Relaxed structures: Cu11Sb3 with Zn on 1 of 6 Sb sites

The cell and atoms relaxed within their starting symmetry. The learned potential PET-MAD chose the sites of any additives.

The crystal (Cu22Sb5Zn), relaxed in r2SCAN:
{"group": "Cm", "cell": {"a": 9.402, "b": 8.537, "c": 9.766, "beta": 103.46}, "sites": [["Cu", "2a", 0.0544, 0, 0.5739], ["Cu", "2a", 0.0728, 0.5, 0.577], ["Cu", "2a", 0.1235, 0, 0.8485], ["Cu", "2a", 0.143, 0.5, 0.8429], ["Cu", "2a", 0.2074, 0, 0.1444], ["Cu", "2a", 0.2153, 0.5, 0.1485], ["Cu", "2a", 0.2766, 0, 0.4307], ["Cu", "2a", 0.2823, 0.5, 0.4405], ["Cu", "2a", 0.3938, 0, 0.9955], ["Cu", "2a", 0.4036, 0.5, 0.988], ["Cu", "4b", 0.0165, 0.2452, 0.7048], ["Cu", "4b", 0.1749, 0.2522, 0.302], ["Cu", "4b", 0.2254, 0.2553, 0.5695], ["Cu", "4b", 0.2901, 0.2562, 0.8461], ["Cu", "4b", 0.3616, 0.2491, 0.1436], ["Cu", "4b", 0.4425, 0.2495, 0.4412], ["Sb", "2a", 0.3445, 0, 0.7089], ["Sb", "2a", 0.4935, 0, 0.2933], ["Sb", "2a", 0.4947, 0.5, 0.2912], ["Sb", "4b", 0.0819, 0.253, 0.9967], ["Zn", "2a", 0.3486, 0.5, 0.7088]]}
